Relaxed surfaces of Cu3Pd2Hg2 (I4mm)

Miller indices refer to the conventional cell with roughly a = 3.0 Å, c = 23.3 Å. A slab's termination, or an adsorbate's site, needn't be the most stable one. Unless it was free, the lattice is the bulk crystal's, which may come from another functional.

A (001) slab (6 Cu, 4 Hg and 4 Pd atoms), relaxed in r2SCAN with the first 6 atoms held:
14
Lattice="4.2642 0 0 0 4.2642 0 0 0 25.8031" pbc="T T F"
Cu 2.132 0 11.443
Cu 0 2.132 11.443
Pd 0 0 12.941
Pd 2.132 2.132 12.941
Hg 2.132 0 14.839
Hg 0 2.132 14.839
Hg 0 0 7.241
Cu 2.132 0 8.903
Cu 0 2.132 8.906
Cu 0 0 10.184
Cu 2.132 2.132 10.173
Pd 0 0 16.681
Pd 2.132 2.132 16.687
Hg 0 2.132 18.462

A (001) slab (3 Cu, 2 Hg and 2 Pd atoms), relaxed in r2SCAN with the first 3 atoms held:
7
Lattice="3.0152 0 0 0 3.0152 0 0 0 24.0531" pbc="T T F"
Cu 0 0 9.693
Pd 1.508 1.508 11.191
Hg 0 0 13.089
Cu 0 0 7.187
Cu 1.508 1.508 8.396
Pd 1.508 1.508 15.009
Hg 0 0 16.945

A (110) slab (15 Cu, 10 Hg and 10 Pd atoms), relaxed in r2SCAN:
35
Lattice="4.2642 0 0 -2.1321 11.5231 0 0 0 22.8083" pbc="T T F"
Hg 0 5.895 6.889
Hg -0.001 9.801 6.863
Pd 2.132 7.861 7.232
Cu 2.132 11.492 7.248
Cu 2.132 1.244 7.259
Cu 0 2.505 7.262
Pd 2.132 3.996 7.266
Hg 2.132 5.948 9.231
Pd 0 7.825 9.201
Hg 2.132 9.722 9.25
Cu 0 1.24 9.336
Cu 2.132 2.53 9.337
Pd 0 4.07 9.288
Cu 0 11.45 9.314
Cu 2.132 1.24 11.404
Cu 0 2.551 11.404
Pd 2.132 4.075 11.404
Hg 0 5.96 11.404
Pd 2.132 7.812 11.404
Hg 0.001 9.677 11.404
Cu 2.133 11.448 11.404
Cu 0 1.24 13.472
Cu 2.132 2.53 13.472
Pd 0 4.07 13.52
Cu 0 11.45 13.494
Hg 2.132 5.948 13.578
Pd 0 7.825 13.607
Hg 2.132 9.722 13.559
Cu 2.132 1.244 15.55
Cu 0 2.505 15.546
Pd 2.132 3.996 15.542
Pd 2.132 7.861 15.577
Cu 2.132 11.492 15.56
Hg 0 5.895 15.919
Hg -0.001 9.801 15.945

A (105) slab (15 Cu, 10 Hg and 10 Pd atoms), relaxed in r2SCAN with the first 12 atoms held:
35
Lattice="3.0152 0 0 -1.5076 13.7697 0 0 0 26.3299" pbc="T T F"
Hg 0 0.003 10.956
Pd 0 11.358 11.178
Cu 1.508 9.28 11.62
Cu 0 7.392 12.187
Cu 1.508 5.492 12.746
Hg 0 3.202 13.049
Pd 1.508 0.772 13.261
Hg 1.508 12.122 13.479
Pd 0 9.707 13.701
Cu 1.508 7.629 14.143
Cu 0 5.741 14.71
Cu 1.508 3.842 15.269
Cu -0.001 10.263 7.451
Hg -0.001 6.141 7.553
Cu 1.507 8.36 7.889
Hg -0.001 1.513 8.181
Pd 1.507 3.884 8.33
Pd -0.001 12.92 8.703
Cu 1.507 10.861 9.179
Cu 0 8.972 9.721
Cu 1.508 7.088 10.229
Hg 0 4.847 10.495
Pd 1.508 2.385 10.749
Hg 0 1.551 15.642
Pd -0.001 12.93 15.77
Hg 1.507 10.475 15.999
Pd -0.001 8.094 16.209
Cu 1.508 5.999 16.645
Cu 0 4.077 17.177
Cu 1.508 2.229 17.925
Pd 0 11.333 18.187
Hg 1.508 13.707 18.341
Pd 0 6.613 18.637
Hg 1.508 8.984 18.746
Cu 1.508 4.566 18.955

A (107) slab (15 Cu, 10 Hg and 10 Pd atoms), relaxed in r2SCAN with the first 7 atoms held:
35
Lattice="3.0152 0 0 -1.5076 15.6254 0 0 0 23.7739" pbc="T T F"
Pd 0 7.391 11.587
Cu 1.508 5.268 11.688
Hg 1.508 9.809 11.758
Cu 0 3.314 11.942
Pd 0 12.233 11.933
Hg 1.508 14.665 12.117
Cu 1.508 1.349 12.187
Hg 1.507 13.776 7.108
Hg 0.001 2.908 7.235
Pd 0.001 11.304 7.289
Cu 1.507 9.119 7.354
Pd 1.508 0.509 7.582
Cu 0 7.125 7.606
Cu 1.507 5.115 7.834
Pd 0 9.356 9.397
Cu 1.507 7.236 9.482
Hg 1.508 11.848 9.548
Pd 0 14.251 9.725
Cu 0 5.306 9.752
Hg 0 1.101 9.87
Cu 1.508 3.363 9.947
Pd 0 5.397 13.806
Cu 1.508 3.285 13.892
Hg 1.507 7.769 13.993
Pd -0.001 10.207 14.141
Cu 0 1.348 14.157
Hg 1.507 12.594 14.311
Cu 0 14.989 14.379
Pd 0.001 3.506 15.96
Cu 1.508 1.401 16.065
Pd 0 8.299 16.29
Cu 1.508 15.053 16.277
Hg 1.508 5.858 16.454
Cu 0 13.069 16.487
Hg 1.507 10.664 16.756

A (001) slab (6 Cu, 4 Hg and 4 Pd atoms), relaxed in RPBE with the first 8 atoms held:
14
Lattice="4.3651 0 0 0 4.3651 0 0 0 26.0741" pbc="T T F"
Cu 0 0 10.277
Cu 2.183 2.183 10.277
Cu 2.183 0 11.584
Cu 0 2.183 11.584
Pd 0 0 13.112
Pd 2.183 2.183 13.112
Hg 2.183 0 15.043
Hg 0 2.183 15.043
Hg 0 0 7.145
Cu 2.183 0 8.972
Cu 0 2.183 8.973
Pd 0 0 16.908
Pd 2.183 2.183 16.918
Hg 0 2.183 18.771

A (001) slab with O added as an adsorbate (12 Cu, 8 Hg, 1 O and 8 Pd atoms), relaxed in RPBE with the first 18 atoms held:
29
Lattice="4.3651 4.3651 0 -4.3651 4.3651 0 0 0 26.0741" pbc="T T F"
Hg 0 2.183 6.053
Hg 0 6.548 6.053
Pd 0 0 7.916
Pd -2.183 2.183 7.906
Pd 2.183 2.183 7.906
Pd 0 4.365 7.916
Hg 0 2.183 9.781
Hg -2.183 4.365 9.781
Hg 2.183 4.365 9.781
Hg 0 6.548 9.781
Pd 0 0 11.712
Pd -2.183 2.183 11.712
Pd 2.183 2.183 11.712
Pd 0 4.365 11.712
Cu 0 2.183 13.24
Cu -2.183 4.365 13.24
Cu 2.183 4.365 13.24
Cu 0 6.548 13.24
Cu 2.184 2.184 14.416
Cu 0.003 4.356 14.503
Cu 2.131 6.591 14.705
Cu 0.013 8.705 14.65
Cu -2.109 4.578 15.884
Cu -0.217 6.457 15.889
Cu 0.318 2.318 15.997
Cu 2.021 4.032 16.017
O 3.23 5.477 16.047
Hg -0.101 4.411 17.918
Hg 1.101 7.607 18.042

A (001) slab with O2H added as an adsorbate (12 Cu, 1 H, 8 Hg, 2 O and 8 Pd atoms), relaxed in RPBE with the first 18 atoms held:
31
Lattice="4.3651 4.3651 0 -4.3651 4.3651 0 0 0 26.0741" pbc="T T F"
Hg 0 2.183 6.053
Hg 0 6.548 6.053
Pd 0 0 7.916
Pd -2.183 2.183 7.906
Pd 2.183 2.183 7.906
Pd 0 4.365 7.916
Hg 0 2.183 9.781
Hg -2.183 4.365 9.781
Hg 2.183 4.365 9.781
Hg 0 6.548 9.781
Pd 0 0 11.712
Pd -2.183 2.183 11.712
Pd 2.183 2.183 11.712
Pd 0 4.365 11.712
Cu 0 2.183 13.24
Cu -2.183 4.365 13.24
Cu 2.183 4.365 13.24
Cu 0 6.548 13.24
Cu 2.137 2.142 14.531
Cu 0.007 4.37 14.514
Cu 2.166 6.544 14.522
Cu -4.309 4.404 14.583
Cu 2.181 4.301 15.815
Cu -0.082 6.538 15.819
Cu 0.061 2.201 15.939
Cu -2.133 4.445 15.963
O -1.223 3.102 17.158
Hg 4.18 4.206 17.814
Hg 0.983 5.358 18.095
O -0.901 3.244 18.668
H -1.779 3.535 18.987

A (001) slab with O2H added as an adsorbate (12 Cu, 1 H, 8 Hg, 2 O and 8 Pd atoms), relaxed in RPBE with the first 18 atoms held:
31
Lattice="4.3651 4.3651 0 -4.3651 4.3651 0 0 0 26.0741" pbc="T T F"
Hg 0 2.183 6.053
Hg 0 6.548 6.053
Pd 0 0 7.916
Pd -2.183 2.183 7.906
Pd 2.183 2.183 7.906
Pd 0 4.365 7.916
Hg 0 2.183 9.781
Hg -2.183 4.365 9.781
Hg 2.183 4.365 9.781
Hg 0 6.548 9.781
Pd 0 0 11.712
Pd -2.183 2.183 11.712
Pd 2.183 2.183 11.712
Pd 0 4.365 11.712
Cu 0 2.183 13.24
Cu -2.183 4.365 13.24
Cu 2.183 4.365 13.24
Cu 0 6.548 13.24
Cu 0.046 0.056 14.547
Cu 0.024 4.388 14.537
Cu 2.16 6.519 14.52
Cu -2.232 6.495 14.559
Cu 2.251 4.321 15.816
Cu -0.037 6.598 15.828
Cu -0.05 2.217 15.921
Cu -2.174 4.324 15.87
O -0.427 2.777 17.745
O -1.66 3.66 17.809
H -2.318 3.006 18.139
Hg 0.918 5.171 18.096
Hg -1.141 7.546 18.222

A (001) slab with O2H added as an adsorbate (12 Cu, 1 H, 8 Hg, 2 O and 8 Pd atoms), relaxed in RPBE with the first 18 atoms held:
31
Lattice="4.3651 4.3651 0 -4.3651 4.3651 0 0 0 26.0741" pbc="T T F"
Hg 0 2.183 6.053
Hg 0 6.548 6.053
Pd 0 0 7.916
Pd -2.183 2.183 7.906
Pd 2.183 2.183 7.906
Pd 0 4.365 7.916
Hg 0 2.183 9.781
Hg -2.183 4.365 9.781
Hg 2.183 4.365 9.781
Hg 0 6.548 9.781
Pd 0 0 11.712
Pd -2.183 2.183 11.712
Pd 2.183 2.183 11.712
Pd 0 4.365 11.712
Cu 0 2.183 13.24
Cu -2.183 4.365 13.24
Cu 2.183 4.365 13.24
Cu 0 6.548 13.24
Cu -0.018 0.026 14.538
Cu -2.149 2.168 14.522
Cu -0.061 4.402 14.547
Cu -2.136 6.497 14.559
Cu 0.052 2.256 15.82
Cu 2.131 4.332 15.821
Cu -2.219 4.325 15.935
Cu 0.039 6.547 15.859
O -2.822 3.929 17.755
O 0.678 7.046 17.799
Hg -0.808 0.92 18.096
H 1.346 6.392 18.11
Hg 1.221 3.216 18.229

A (001) slab (12 Cu, 8 Hg and 8 Pd atoms), relaxed in RPBE with the first 18 atoms held:
28
Lattice="4.3651 4.3651 0 -4.3651 4.3651 0 0 0 26.0741" pbc="T T F"
Hg 0 2.183 6.053
Hg 0 6.548 6.053
Pd 0 0 7.916
Pd -2.183 2.183 7.906
Pd 2.183 2.183 7.906
Pd 0 4.365 7.916
Hg 0 2.183 9.781
Hg -2.183 4.365 9.781
Hg 2.183 4.365 9.781
Hg 0 6.548 9.781
Pd 0 0 11.712
Pd -2.183 2.183 11.712
Pd 2.183 2.183 11.712
Pd 0 4.365 11.712
Cu 0 2.183 13.24
Cu -2.183 4.365 13.24
Cu 2.183 4.365 13.24
Cu 0 6.548 13.24
Cu -0.006 4.364 14.545
Cu -2.176 2.184 14.553
Cu 4.359 4.363 14.551
Cu -2.176 6.549 14.551
Cu 0.013 2.184 15.858
Cu -2.189 4.369 15.858
Cu 2.168 4.367 15.859
Cu 0.01 6.54 15.859
Hg -0.013 4.36 17.713
Hg 4.357 4.362 17.698
